Relaxed structures from a DFT study of the N vacancy at the I2 stacking fault on (0001) in GaN (P63mc)

They can include metastable forms and reference structures, such as a clean host or a free molecule. Learned potentials proposed many of the starting structures, and made any amorphous part.

A guest at one site (Ga120N119, charge +1), relaxed in r2SCAN:
239
Lattice="9.551 -5.5143 0 0 11.0286 0 -1.5918 -0.9191 25.9299" pbc="T T T"
Ga 4.776 -2.757 -0.002
Ga 7.959 -2.757 -0.002
Ga 0 0 -0.002
Ga 3.184 0 -0.002
Ga 6.368 0 -0.002
Ga 1.592 2.757 -0.002
Ga 4.776 2.757 -0.002
Ga 7.96 2.757 -0.002
Ga 0 5.514 -0.002
Ga 3.184 5.514 -0.002
Ga 6.368 5.514 -0.002
Ga 1.592 8.271 -0.002
N 4.776 -2.757 1.953
N 7.959 -2.757 1.953
N 0 0 1.953
N 3.184 0 1.953
N 6.368 0 1.952
N 1.592 2.757 1.953
N 4.776 2.757 1.953
N 7.96 2.757 1.953
N 0 5.514 1.953
N 3.184 5.514 1.952
N 6.368 5.514 1.953
N 1.592 8.272 1.953
Ga 6.368 -3.676 2.588
Ga 1.592 -0.919 2.587
Ga 4.776 -0.919 2.587
Ga 7.959 -0.919 2.587
Ga 0 1.838 2.587
Ga 3.184 1.838 2.588
Ga 6.368 1.838 2.587
Ga 1.592 4.595 2.587
Ga 4.776 4.595 2.587
Ga 7.959 4.595 2.587
Ga 0 7.352 2.588
Ga 3.184 7.352 2.587
N 6.368 -3.676 4.546
N 1.592 -0.919 4.546
N 4.776 -0.919 4.545
N 7.959 -0.919 4.545
N 0 1.838 4.546
N 3.184 1.838 4.546
N 6.368 1.838 4.545
N 1.592 4.595 4.545
N 4.776 4.596 4.545
N 7.959 4.595 4.546
N 0 7.353 4.546
N 3.184 7.353 4.545
Ga 4.775 -2.757 5.176
Ga 7.959 -2.756 5.176
Ga 0 0 5.174
Ga 3.185 0 5.176
Ga 6.368 0 5.177
Ga 1.593 2.758 5.176
Ga 4.776 2.758 5.176
Ga 7.959 2.757 5.176
Ga 0 5.514 5.176
Ga 3.184 5.514 5.177
Ga 6.367 5.515 5.176
Ga 1.592 8.271 5.176
N 4.776 -2.757 7.136
N 7.96 -2.757 7.138
N 0 0 7.14
N 3.183 0 7.139
N 6.368 0 7.136
N 1.591 2.757 7.139
N 4.776 2.757 7.136
N 7.959 2.758 7.139
N 0 5.514 7.136
N 3.184 5.515 7.136
N 6.368 5.514 7.138
N 1.592 8.272 7.139
Ga 6.366 -3.675 7.766
Ga 1.594 -0.92 7.757
Ga 4.777 -0.92 7.767
Ga 7.959 -0.917 7.767
Ga 0 1.84 7.757
Ga 3.186 1.839 7.766
Ga 6.366 1.837 7.767
Ga 1.592 4.597 7.767
Ga 4.774 4.595 7.767
Ga 7.958 4.594 7.757
Ga 0 7.351 7.766
Ga 3.185 7.352 7.767
N 6.367 -3.675 9.726
N 1.589 -0.917 9.739
N 4.773 -0.918 9.727
N 7.96 -0.921 9.727
N 0 1.835 9.739
N 3.185 1.839 9.726
N 6.369 1.84 9.727
N 1.592 4.593 9.727
N 4.778 4.596 9.727
N 7.962 4.597 9.739
N 0 7.351 9.726
N 3.182 7.354 9.727
Ga 0 0 10.3
Ga 4.774 -2.756 10.358
Ga 7.952 -2.754 10.356
Ga 3.19 0.006 10.356
Ga 6.368 0 10.357
Ga 7.961 2.749 10.356
Ga 1.6 2.76 10.356
Ga 4.778 2.759 10.358
Ga 0 5.512 10.358
Ga 3.184 5.515 10.357
Ga 6.361 5.52 10.356
Ga 1.59 8.264 10.356
N 4.776 -2.757 12.315
N 7.971 -2.771 12.314
N 3.166 -0.002 12.314
N 6.368 0 12.315
N 1.581 2.743 12.314
N 4.775 2.757 12.315
N 7.966 2.775 12.314
N 0 5.515 12.315
N 3.184 5.515 12.315
N 6.386 5.512 12.314
N 1.585 8.289 12.314
Ga 7.952 -4.59 12.968
Ga 3.188 -1.84 12.966
Ga 6.365 -1.839 12.964
Ga 1.601 0.924 12.968
Ga 4.776 0.922 12.964
Ga 7.962 0.918 12.964
Ga 0 3.681 12.966
Ga 3.187 3.676 12.964
Ga 6.364 3.674 12.966
Ga 1.59 6.432 12.964
Ga 4.776 6.437 12.964
Ga 0 9.181 12.968
N 7.971 -4.602 14.9
N 3.185 -1.838 14.91
N 6.371 -1.839 14.909
N 1.581 0.913 14.9
N 4.773 0.917 14.909
N 7.959 0.923 14.909
N 0.001 3.678 14.91
N 3.181 3.675 14.909
N 6.367 3.676 14.91
N 1.593 6.437 14.909
N 4.779 6.431 14.909
N 0 9.204 14.9
Ga 6.365 -3.674 15.559
Ga 1.598 -0.922 15.565
Ga 4.778 -0.92 15.563
Ga 7.96 -0.917 15.563
Ga 0 1.845 15.565
Ga 3.188 1.84 15.559
Ga 6.366 1.838 15.563
Ga 1.592 4.598 15.563
Ga 4.774 4.594 15.563
Ga 7.954 4.592 15.565
Ga 0 7.349 15.559
Ga 3.186 7.352 15.563
N 6.371 -3.678 17.501
N 1.592 -0.919 17.504
N 4.777 -0.92 17.506
N 7.96 -0.918 17.506
N 0 1.838 17.505
N 3.181 1.836 17.501
N 6.366 1.838 17.506
N 1.592 4.597 17.506
N 4.775 4.594 17.506
N 7.96 4.596 17.505
N 0 7.357 17.501
N 3.186 7.352 17.506
Ga 7.961 -4.596 18.157
Ga 3.186 -1.839 18.156
Ga 6.369 -1.838 18.154
Ga 1.591 0.919 18.157
Ga 4.775 0.918 18.154
Ga 7.959 0.92 18.154
Ga 0.001 3.678 18.156
Ga 3.183 3.676 18.154
Ga 6.367 3.676 18.156
Ga 1.593 6.435 18.154
Ga 4.777 6.432 18.154
Ga 0.001 9.192 18.157
N 7.96 -4.595 20.101
N 3.184 -1.838 20.1
N 6.368 -1.839 20.099
N 1.592 0.919 20.1
N 4.775 0.919 20.099
N 7.96 0.92 20.099
N 0.001 3.676 20.1
N 3.184 3.676 20.099
N 6.368 3.676 20.1
N 1.592 6.434 20.099
N 4.777 6.434 20.099
N 0.001 9.191 20.1
Ga 6.368 -3.676 20.747
Ga 1.592 -0.919 20.748
Ga 4.776 -0.919 20.746
Ga 7.96 -0.919 20.746
Ga 0 1.838 20.748
Ga 3.184 1.838 20.747
Ga 6.368 1.838 20.746
Ga 1.592 4.595 20.746
Ga 4.776 4.595 20.746
Ga 7.959 4.595 20.748
Ga 0 7.353 20.747
Ga 3.184 7.352 20.746
N 6.368 -3.676 22.695
N 1.592 -0.919 22.695
N 4.776 -0.919 22.694
N 7.96 -0.919 22.694
N 0 1.838 22.695
N 3.184 1.838 22.695
N 6.368 1.838 22.694
N 1.592 4.595 22.694
N 4.776 4.595 22.694
N 7.96 4.595 22.695
N 0 7.353 22.695
N 3.184 7.352 22.694
Ga 7.96 -4.595 23.338
Ga 3.184 -1.838 23.338
Ga 6.368 -1.838 23.338
Ga 1.592 0.919 23.338
Ga 4.776 0.919 23.338
Ga 7.96 0.919 23.338
Ga 0 3.677 23.338
Ga 3.184 3.676 23.338
Ga 6.368 3.676 23.338
Ga 1.592 6.433 23.338
Ga 4.776 6.433 23.338
Ga 0 9.191 23.338
N 7.96 -4.595 25.289
N 3.184 -1.838 25.289
N 6.368 -1.838 25.289
N 1.592 0.919 25.289
N 4.776 0.919 25.289
N 7.96 0.919 25.289
N 0 3.676 25.289
N 3.184 3.676 25.289
N 6.368 3.676 25.289
N 1.592 6.433 25.289
N 4.776 6.433 25.289
N 0 9.191 25.289

A guest at one site (Ga120N119, charge +1), relaxed in r2SCAN:
239
Lattice="9.551 -5.5143 0 0 11.0286 0 -1.5918 -0.9191 25.9299" pbc="T T T"
Ga 4.776 -2.757 0
Ga 7.96 -2.757 0
Ga 0 0 0
Ga 3.184 0 0.001
Ga 6.368 0 0
Ga 1.592 2.758 0.001
Ga 4.776 2.758 0.001
Ga 7.96 2.758 0
Ga 0 5.515 0
Ga 3.184 5.515 0
Ga 6.368 5.515 0
Ga 1.592 8.272 0
N 4.776 -2.757 1.951
N 7.96 -2.757 1.951
N 0.001 0 1.951
N 3.184 0 1.951
N 6.368 0 1.951
N 1.592 2.757 1.951
N 4.776 2.757 1.951
N 7.96 2.757 1.951
N 0.001 5.515 1.951
N 3.184 5.515 1.951
N 6.368 5.515 1.951
N 1.593 8.272 1.951
Ga 6.368 -3.676 2.59
Ga 1.592 -0.919 2.59
Ga 4.776 -0.919 2.59
Ga 7.96 -0.919 2.59
Ga 0.001 1.838 2.59
Ga 3.184 1.838 2.59
Ga 6.368 1.838 2.59
Ga 1.592 4.596 2.59
Ga 4.776 4.596 2.59
Ga 7.96 4.596 2.59
Ga 0.001 7.353 2.59
Ga 3.184 7.353 2.59
N 6.368 -3.676 4.544
N 1.593 -0.919 4.545
N 4.776 -0.919 4.544
N 7.96 -0.919 4.544
N 0.001 1.838 4.545
N 3.184 1.838 4.545
N 6.368 1.838 4.544
N 1.593 4.595 4.544
N 4.776 4.596 4.544
N 7.96 4.596 4.544
N 0.001 7.353 4.544
N 3.184 7.353 4.544
Ga 4.776 -2.757 5.179
Ga 7.96 -2.757 5.179
Ga 0.001 0 5.179
Ga 3.185 0 5.179
Ga 6.368 0 5.179
Ga 1.593 2.758 5.179
Ga 4.776 2.758 5.179
Ga 7.96 2.758 5.179
Ga 0.001 5.514 5.179
Ga 3.184 5.514 5.179
Ga 6.368 5.515 5.179
Ga 1.593 8.271 5.179
N 4.776 -2.756 7.137
N 7.96 -2.757 7.136
N 0.001 0 7.137
N 3.184 0 7.137
N 6.368 0 7.137
N 1.593 2.757 7.137
N 4.776 2.758 7.136
N 7.96 2.758 7.137
N 0.001 5.514 7.137
N 3.184 5.514 7.137
N 6.369 5.515 7.137
N 1.593 8.272 7.136
Ga 6.368 -3.676 7.768
Ga 1.593 -0.92 7.766
Ga 4.776 -0.919 7.768
Ga 7.96 -0.918 7.768
Ga 0 1.839 7.766
Ga 3.185 1.839 7.766
Ga 6.369 1.838 7.768
Ga 1.593 4.596 7.768
Ga 4.777 4.596 7.768
Ga 7.96 4.596 7.768
Ga 0.001 7.352 7.768
Ga 3.185 7.352 7.768
N 6.367 -3.675 9.727
N 1.593 -0.919 9.73
N 4.774 -0.918 9.732
N 7.959 -0.918 9.727
N 0 1.839 9.73
N 3.185 1.839 9.73
N 6.369 1.839 9.727
N 1.593 4.593 9.732
N 4.777 4.596 9.727
N 7.962 4.597 9.732
N 0.001 7.352 9.727
N 3.184 7.352 9.727
Ga 0.001 0.001 10.348
Ga 3.184 0.001 10.348
Ga 1.593 2.757 10.348
Ga 4.775 -2.758 10.357
Ga 7.957 -2.755 10.355
Ga 6.369 0.002 10.357
Ga 4.78 2.759 10.355
Ga 7.961 2.756 10.357
Ga -0.001 5.514 10.357
Ga 3.186 5.514 10.357
Ga 6.367 5.516 10.357
Ga 1.593 8.268 10.355
N 4.774 -2.755 12.319
N 7.959 -2.756 12.317
N 0.005 0.003 12.332
N 3.18 0.003 12.332
N 6.366 0.002 12.319
N 1.593 2.753 12.332
N 4.778 2.758 12.317
N 7.962 2.759 12.319
N 0.001 5.512 12.319
N 3.184 5.512 12.319
N 6.37 5.516 12.319
N 1.593 8.27 12.317
Ga 1.592 0.919 12.903
Ga 7.954 -4.589 12.951
Ga 3.182 -1.846 12.951
Ga 6.366 -1.836 12.953
Ga 4.782 0.925 12.951
Ga 7.96 0.919 12.953
Ga -0.007 3.679 12.951
Ga 3.192 3.679 12.951
Ga 6.37 3.678 12.953
Ga 1.592 6.431 12.953
Ga 4.776 6.434 12.953
Ga 0.003 9.183 12.951
N 7.979 -4.597 14.909
N 3.177 -1.82 14.909
N 6.368 -1.838 14.909
N 4.757 0.917 14.909
N 7.96 0.919 14.911
N 0.012 3.661 14.909
N 3.173 3.661 14.909
N 6.368 3.676 14.909
N 1.592 6.434 14.909
N 4.776 6.434 14.911
N 0.008 9.208 14.909
Ga 6.368 -3.672 15.56
Ga 1.592 -0.926 15.565
Ga 4.78 -0.921 15.56
Ga 7.957 -0.921 15.56
Ga -0.006 1.842 15.565
Ga 3.191 1.842 15.565
Ga 6.368 1.842 15.56
Ga 1.592 4.6 15.56
Ga 4.779 4.594 15.56
Ga 7.956 4.593 15.56
Ga 0.004 7.351 15.56
Ga 3.181 7.351 15.56
N 6.371 -3.677 17.504
N 1.592 -0.907 17.496
N 4.778 -0.92 17.503
N 7.963 -0.921 17.504
N 0.011 1.833 17.496
N 3.174 1.833 17.496
N 6.365 1.837 17.503
N 1.592 4.598 17.503
N 4.773 4.594 17.503
N 7.957 4.594 17.503
N 0.001 7.356 17.504
N 3.184 7.356 17.504
Ga 7.956 -4.601 18.153
Ga 3.191 -1.838 18.153
Ga 6.371 -1.839 18.155
Ga 1.592 0.919 18.17
Ga 4.78 0.914 18.153
Ga 7.96 0.919 18.153
Ga 0.004 3.683 18.153
Ga 3.181 3.683 18.153
Ga 6.365 3.675 18.155
Ga 1.592 6.437 18.155
Ga 4.776 6.434 18.153
Ga -0.006 9.191 18.153
N 7.962 -4.594 20.095
N 3.182 -1.836 20.095
N 6.368 -1.838 20.098
N 1.592 0.919 20.103
N 4.774 0.92 20.095
N 7.96 0.919 20.097
N 0.001 3.674 20.095
N 3.184 3.674 20.095
N 6.368 3.677 20.098
N 1.592 6.433 20.098
N 4.776 6.434 20.097
N 0.003 9.192 20.095
Ga 6.368 -3.676 20.746
Ga 4.776 -0.919 20.747
Ga 7.96 -0.919 20.747
Ga 6.368 1.838 20.746
Ga 1.592 4.595 20.747
Ga 4.776 4.596 20.747
Ga 7.96 4.596 20.747
Ga 0.001 7.353 20.746
Ga 3.184 7.353 20.747
Ga 1.592 -0.92 20.751
Ga -0.001 1.839 20.751
Ga 3.186 1.839 20.751
N 6.368 -3.676 22.692
N 1.592 -0.919 22.694
N 4.776 -0.919 22.692
N 7.96 -0.919 22.692
N 0.001 1.838 22.694
N 3.184 1.838 22.694
N 6.368 1.838 22.692
N 1.592 4.595 22.692
N 4.776 4.595 22.692
N 7.96 4.596 22.692
N 0 7.353 22.692
N 3.184 7.353 22.692
Ga 7.959 -4.595 23.34
Ga 3.185 -1.838 23.34
Ga 6.368 -1.838 23.338
Ga 1.592 0.919 23.341
Ga 4.777 0.919 23.34
Ga 7.96 0.919 23.338
Ga 0.001 3.677 23.34
Ga 3.184 3.677 23.34
Ga 6.368 3.676 23.338
Ga 1.592 6.434 23.338
Ga 4.776 6.434 23.338
Ga 0 9.191 23.34
N 7.96 -4.595 25.287
N 3.184 -1.838 25.287
N 6.368 -1.838 25.286
N 1.592 0.919 25.288
N 4.776 0.919 25.287
N 7.96 0.919 25.286
N 0.001 3.677 25.287
N 3.184 3.677 25.287
N 6.368 3.677 25.286
N 1.592 6.434 25.286
N 4.776 6.434 25.286
N 0.001 9.191 25.287

A guest at one site (Ga120N119, charge +1), relaxed in r2SCAN:
239
Lattice="9.551 -5.5143 0 0 11.0286 0 -1.5918 -0.9191 25.9299" pbc="T T T"
N 4.776 -2.757 1.953
N 7.96 -2.758 1.953
N 0.001 -0.001 1.954
N 3.184 0 1.954
N 6.368 -0.001 1.954
N 1.592 2.756 1.954
N 4.776 2.756 1.954
N 7.959 2.756 1.953
N 0.001 5.513 1.953
N 3.184 5.513 1.954
N 6.367 5.513 1.953
N 1.592 8.271 1.953
Ga 6.368 -3.677 2.584
Ga 1.592 -0.92 2.585
Ga 4.776 -0.92 2.585
Ga 7.96 -0.92 2.584
Ga 0 1.837 2.585
Ga 3.184 1.837 2.582
Ga 6.368 1.837 2.585
Ga 1.592 4.595 2.585
Ga 4.776 4.595 2.585
Ga 7.959 4.594 2.584
Ga 0 7.352 2.584
Ga 3.184 7.352 2.584
N 6.368 -3.677 4.544
N 1.593 -0.919 4.547
N 4.775 -0.919 4.547
N 7.96 -0.92 4.543
N 0.002 1.838 4.547
N 3.184 1.837 4.549
N 6.366 1.838 4.547
N 1.592 4.593 4.547
N 4.776 4.593 4.547
N 7.959 4.594 4.543
N 0 7.352 4.544
N 3.184 7.352 4.543
Ga 4.776 -2.759 5.174
Ga 7.958 -2.757 5.175
Ga -0.002 -0.002 5.174
Ga 3.184 -0.001 5.168
Ga 6.37 -0.002 5.174
Ga 1.592 2.757 5.168
Ga 4.776 2.757 5.168
Ga 7.961 2.757 5.175
Ga -0.001 5.514 5.174
Ga 3.184 5.516 5.174
Ga 6.369 5.514 5.175
Ga 1.592 8.269 5.175
N 4.776 -2.755 7.134
N 7.962 -2.759 7.134
N -0.002 -0.002 7.133
N 6.37 -0.002 7.133
N 7.957 2.755 7.134
N 0.002 5.512 7.134
N 3.184 5.516 7.133
N 6.366 5.512 7.134
N 1.592 8.273 7.134
N 3.184 0.004 7.151
N 1.596 2.754 7.151
N 4.772 2.754 7.151
Ga 3.184 1.837 7.728
Ga 6.368 -3.677 7.766
Ga 1.583 -0.922 7.765
Ga 4.785 -0.922 7.765
Ga 7.962 -0.921 7.768
Ga -0.006 1.831 7.765
Ga 6.375 1.831 7.765
Ga 1.595 4.604 7.765
Ga 4.774 4.604 7.765
Ga 7.957 4.593 7.768
Ga 0 7.352 7.766
Ga 3.184 7.355 7.768
N 6.368 -3.677 9.722
N 1.597 -0.902 9.721
N 4.771 -0.902 9.721
N 7.961 -0.921 9.723
N 0.018 1.833 9.721
N 6.35 1.833 9.721
N 1.605 4.581 9.721
N 4.763 4.581 9.721
N 7.958 4.594 9.723
N 0 7.352 9.722
N 3.184 7.354 9.723
Ga 4.774 -2.759 10.368
Ga 7.959 -2.756 10.368
Ga -0.005 -0.004 10.372
Ga 3.184 -0.011 10.368
Ga 6.374 -0.004 10.372
Ga 1.583 2.762 10.368
Ga 4.785 2.762 10.368
Ga 7.96 2.759 10.368
Ga -0.001 5.513 10.368
Ga 3.184 5.52 10.372
Ga 6.37 5.513 10.368
Ga 1.594 8.27 10.368
N 4.777 -2.754 12.313
N 7.963 -2.76 12.313
N -0.001 -0.002 12.316
N 3.184 0.013 12.302
N 6.37 -0.002 12.316
N 1.604 2.749 12.302
N 4.764 2.75 12.302
N 7.957 2.754 12.313
N 0.004 5.512 12.313
N 3.184 5.516 12.316
N 6.364 5.512 12.313
N 1.591 8.275 12.313
Ga 7.957 -4.598 12.967
Ga 3.184 -1.842 12.961
Ga 6.37 -1.84 12.967
Ga 1.586 0.915 12.967
Ga 4.782 0.915 12.967
Ga 7.962 0.917 12.967
Ga -0.002 3.677 12.961
Ga 3.184 3.683 12.967
Ga 6.371 3.677 12.961
Ga 1.592 6.435 12.967
Ga 4.776 6.436 12.967
Ga -0.002 9.189 12.967
N 7.958 -4.597 14.911
N 3.184 -1.834 14.905
N 6.369 -1.839 14.911
N 1.593 0.919 14.908
N 4.775 0.919 14.908
N 7.961 0.917 14.911
N 0.005 3.673 14.905
N 3.184 3.675 14.908
N 6.363 3.673 14.905
N 1.593 6.434 14.911
N 4.776 6.434 14.911
N -0.001 9.189 14.911
Ga 6.368 -3.677 15.564
Ga 1.591 -0.92 15.562
Ga 4.778 -0.92 15.562
Ga 7.962 -0.921 15.561
Ga 0 1.836 15.562
Ga 3.184 1.837 15.562
Ga 6.369 1.836 15.562
Ga 1.593 4.596 15.562
Ga 4.775 4.596 15.562
Ga 7.957 4.593 15.561
Ga 0 7.352 15.564
Ga 3.184 7.354 15.561
N 6.368 -3.677 17.508
N 1.592 -0.92 17.506
N 4.776 -0.92 17.506
N 7.961 -0.921 17.506
N 0.001 1.837 17.506
N 3.184 1.837 17.506
N 6.368 1.837 17.506
N 1.593 4.595 17.506
N 4.776 4.595 17.506
N 7.958 4.594 17.506
N 0 7.352 17.508
N 3.184 7.353 17.506
Ga 7.959 -4.596 18.154
Ga 3.184 -1.838 18.154
Ga 6.368 -1.839 18.154
Ga 1.592 0.918 18.154
Ga 4.776 0.918 18.154
Ga 7.96 0.918 18.154
Ga 0.001 3.675 18.154
Ga 3.184 3.675 18.154
Ga 6.367 3.675 18.154
Ga 1.593 6.433 18.154
Ga 4.776 6.433 18.154
Ga 0 9.19 18.154
N 7.96 -4.596 20.102
N 3.184 -1.839 20.102
N 6.368 -1.839 20.102
N 1.592 0.918 20.102
N 4.776 0.918 20.102
N 7.96 0.918 20.102
N 0.001 3.675 20.102
N 3.184 3.675 20.102
N 6.368 3.675 20.102
N 1.593 6.433 20.102
N 4.776 6.433 20.102
N 0 9.19 20.102
Ga 6.368 -3.677 20.745
Ga 1.592 -0.92 20.745
Ga 4.776 -0.92 20.745
Ga 7.96 -0.92 20.745
Ga 0 1.837 20.745
Ga 3.184 1.837 20.745
Ga 6.368 1.837 20.745
Ga 1.592 4.595 20.745
Ga 4.776 4.595 20.745
Ga 7.96 4.594 20.745
Ga 0 7.352 20.745
Ga 3.184 7.352 20.745
N 6.368 -3.677 22.696
N 1.592 -0.92 22.696
N 4.776 -0.92 22.696
N 7.96 -0.92 22.696
N 0 1.837 22.696
N 3.184 1.837 22.696
N 6.368 1.837 22.696
N 1.592 4.595 22.696
N 4.776 4.594 22.696
N 7.96 4.594 22.696
N 0 7.352 22.696
N 3.184 7.352 22.696
Ga 7.96 -4.596 23.335
Ga 3.184 -1.839 23.335
Ga 6.368 -1.839 23.335
Ga 1.592 0.918 23.336
Ga 4.776 0.918 23.335
Ga 7.96 0.918 23.335
Ga 0.001 3.675 23.335
Ga 3.184 3.675 23.335
Ga 6.368 3.675 23.335
Ga 1.592 6.433 23.335
Ga 4.776 6.433 23.335
Ga 0 9.19 23.335
N 7.96 -4.596 25.29
N 3.184 -1.839 25.29
N 6.368 -1.839 25.29
N 1.592 0.918 25.291
N 4.776 0.918 25.29
N 7.96 0.918 25.29
N 0.001 3.675 25.29
N 3.184 3.675 25.29
N 6.368 3.676 25.29
N 1.592 6.433 25.29
N 4.776 6.433 25.29
N 0.001 9.19 25.29
Ga 3.184 -3.677 25.925
Ga 6.368 -3.677 25.925
Ga -1.591 -0.92 25.925
Ga 1.592 -0.92 25.925
Ga 4.776 -0.92 25.925
Ga 0 1.837 25.925
Ga 3.184 1.837 25.925
Ga 6.368 1.837 25.925
Ga -1.591 4.595 25.925
Ga 1.592 4.594 25.925
Ga 4.776 4.595 25.925
Ga 0 7.352 25.925

A guest at one site (Ga120N119, charge +1), relaxed in r2SCAN:
239
Lattice="9.551 -5.5143 0 0 11.0286 0 -1.5918 -0.9191 25.9299" pbc="T T T"
Ga 4.776 -2.758 0
Ga 7.959 -2.757 0.001
Ga 0 0 0
Ga 3.184 -0.001 0.002
Ga 6.367 -0.001 0.002
Ga 1.591 2.757 0.002
Ga 4.776 2.757 0.003
Ga 7.96 2.757 0.002
Ga 0 5.514 0
Ga 3.183 5.514 0.002
Ga 6.368 5.514 0.002
Ga 1.592 8.271 0.001
N 4.776 -2.757 1.948
N 7.959 -2.757 1.949
N 0 0 1.948
N 3.184 0 1.95
N 6.367 0 1.95
N 1.592 2.757 1.95
N 7.959 2.757 1.95
N 0 5.514 1.948
N 3.184 5.514 1.95
N 6.368 5.514 1.95
N 1.592 8.271 1.949
N 4.776 2.757 1.95
Ga 6.367 -3.676 2.592
Ga 1.592 -0.919 2.592
Ga 4.776 -0.919 2.592
Ga 7.959 -0.919 2.592
Ga 0 1.838 2.592
Ga 3.184 1.838 2.593
Ga 6.368 1.838 2.593
Ga 1.592 4.595 2.592
Ga 4.776 4.595 2.593
Ga 7.96 4.595 2.592
Ga 0 7.352 2.592
Ga 3.184 7.352 2.592
N 6.367 -3.676 4.543
N 1.592 -0.919 4.543
N 4.776 -0.919 4.543
N 7.959 -0.919 4.543
N 0 1.838 4.543
N 3.184 1.838 4.544
N 6.367 1.838 4.543
N 1.592 4.595 4.543
N 4.776 4.595 4.544
N 7.96 4.595 4.543
N 0 7.352 4.543
N 3.184 7.352 4.543
Ga 4.776 -2.757 5.182
Ga 7.959 -2.757 5.182
Ga 0 0 5.182
Ga 3.184 0 5.182
Ga 6.367 0 5.182
Ga 1.592 2.757 5.182
Ga 4.776 2.757 5.183
Ga 7.959 2.757 5.182
Ga 0 5.514 5.182
Ga 3.184 5.514 5.182
Ga 6.368 5.514 5.182
Ga 1.592 8.271 5.182
N 4.775 -2.757 7.136
N 7.96 -2.757 7.136
N 0 0 7.136
N 3.184 0 7.137
N 6.367 0 7.136
N 1.592 2.757 7.137
N 4.776 2.757 7.137
N 7.959 2.757 7.136
N 0 5.514 7.136
N 3.184 5.514 7.136
N 6.368 5.514 7.136
N 1.592 8.271 7.136
Ga 6.368 -3.676 7.771
Ga 1.592 -0.919 7.772
Ga 4.776 -0.919 7.772
Ga 7.959 -0.919 7.772
Ga 0 1.838 7.772
Ga 3.184 1.838 7.772
Ga 6.368 1.838 7.772
Ga 1.592 4.595 7.772
Ga 4.776 4.595 7.772
Ga 7.96 4.595 7.772
Ga 0 7.352 7.771
Ga 3.184 7.352 7.772
N 6.368 -3.676 9.727
N 1.592 -0.919 9.73
N 4.775 -0.919 9.73
N 7.958 -0.918 9.73
N 0 1.838 9.73
N 3.184 1.838 9.73
N 6.367 1.838 9.73
N 1.592 4.595 9.73
N 4.776 4.595 9.73
N 7.961 4.596 9.73
N 0 7.352 9.727
N 3.184 7.351 9.73
Ga 4.776 -2.758 10.358
Ga 7.958 -2.757 10.358
Ga 0.001 0 10.36
Ga 3.184 -0.001 10.358
Ga 6.367 0 10.36
Ga 1.591 2.757 10.358
Ga 4.776 2.757 10.358
Ga 7.96 2.757 10.358
Ga -0.001 5.515 10.358
Ga 3.184 5.513 10.36
Ga 6.368 5.515 10.358
Ga 1.592 8.27 10.358
N 4.775 -2.759 12.32
N 7.958 -2.756 12.32
N 0.003 0.002 12.326
N 3.184 0 12.324
N 6.364 0.002 12.326
N 1.592 2.757 12.324
N 4.776 2.757 12.324
N 7.961 2.758 12.32
N -0.001 5.515 12.32
N 3.184 5.511 12.326
N 6.369 5.515 12.32
N 1.592 8.27 12.32
Ga 1.594 0.92 12.947
Ga 4.774 0.92 12.947
Ga 3.184 3.674 12.947
Ga 7.959 -4.593 12.953
Ga 3.184 -1.843 12.951
Ga 6.366 -1.84 12.953
Ga 7.96 0.921 12.953
Ga -0.004 3.678 12.951
Ga 6.371 3.678 12.951
Ga 1.59 6.433 12.953
Ga 4.777 6.433 12.953
Ga 0.001 9.189 12.953
N 7.961 -4.593 14.915
N 3.184 -1.841 14.912
N 6.365 -1.837 14.915
N 1.597 0.922 14.933
N 4.77 0.922 14.933
N 7.957 0.921 14.915
N -0.002 3.678 14.912
N 3.184 3.67 14.933
N 6.37 3.678 14.912
N 1.591 6.43 14.915
N 4.776 6.43 14.915
N 0.003 9.191 14.915
Ga 6.367 -3.676 15.55
Ga 1.594 -0.928 15.549
Ga 4.773 -0.928 15.549
Ga 7.956 -0.917 15.55
Ga -0.007 1.845 15.549
Ga 3.184 1.838 15.518
Ga 6.374 1.845 15.549
Ga 1.583 4.597 15.549
Ga 4.785 4.597 15.549
Ga 7.962 4.597 15.55
Ga 3.184 7.348 15.55
Ga 0 7.352 15.55
N 6.367 -3.676 17.506
N 1.605 -0.905 17.503
N 4.763 -0.905 17.503
N 7.958 -0.918 17.504
N 0.018 1.842 17.503
N 6.349 1.842 17.503
N 1.597 4.577 17.503
N 4.77 4.577 17.503
N 7.961 4.596 17.504
N 0 7.352 17.506
N 3.184 7.351 17.504
Ga 7.959 -4.598 18.152
Ga 3.184 -1.845 18.154
Ga 6.369 -1.836 18.152
Ga 1.584 0.914 18.154
Ga 4.783 0.915 18.154
Ga 7.959 0.916 18.152
Ga -0.006 3.68 18.154
Ga 3.184 3.685 18.154
Ga 6.373 3.679 18.154
Ga 1.594 6.434 18.152
Ga 4.773 6.434 18.152
Ga -0.002 9.192 18.152
N 7.962 -4.594 20.095
N 3.184 -1.841 20.096
N 6.364 -1.836 20.095
N 1.602 0.925 20.085
N 4.765 0.925 20.085
N 7.956 0.921 20.095
N -0.003 3.678 20.096
N 3.184 3.664 20.085
N 6.37 3.678 20.096
N 1.592 6.43 20.095
N 4.775 6.43 20.095
N 0.003 9.193 20.095
Ga 6.367 -3.676 20.745
Ga 1.595 -0.925 20.745
Ga 4.772 -0.925 20.745
Ga 7.956 -0.917 20.748
Ga -0.004 1.844 20.745
Ga 6.371 1.844 20.745
Ga 1.585 4.595 20.745
Ga 4.782 4.595 20.745
Ga 7.963 4.597 20.748
Ga 3.184 7.348 20.748
Ga 0 7.352 20.745
Ga 3.184 1.838 20.761
N 6.367 -3.676 22.689
N 1.592 -0.916 22.687
N 4.775 -0.916 22.687
N 7.959 -0.919 22.69
N 0.002 1.837 22.687
N 3.184 1.838 22.694
N 6.365 1.837 22.687
N 1.594 4.593 22.687
N 4.773 4.593 22.687
N 7.959 4.595 22.69
N 0 7.352 22.689
N 3.184 7.353 22.69
Ga 7.959 -4.595 23.339
Ga 3.184 -1.838 23.339
Ga 6.367 -1.838 23.339
Ga 1.591 0.918 23.343
Ga 4.777 0.918 23.343
Ga 7.959 0.919 23.339
Ga 0 3.676 23.339
Ga 3.184 3.677 23.343
Ga 6.367 3.676 23.339
Ga 1.592 6.433 23.339
Ga 4.776 6.433 23.339
Ga 0 9.19 23.339
N 7.96 -4.595 25.284
N 3.184 -1.838 25.284
N 6.367 -1.838 25.284
N 1.592 0.919 25.286
N 4.776 0.919 25.286
N 7.959 0.919 25.284
N 0 3.676 25.284
N 3.184 3.676 25.286
N 6.367 3.676 25.284
N 1.592 6.433 25.284
N 4.776 6.433 25.284
N 0.001 9.191 25.284
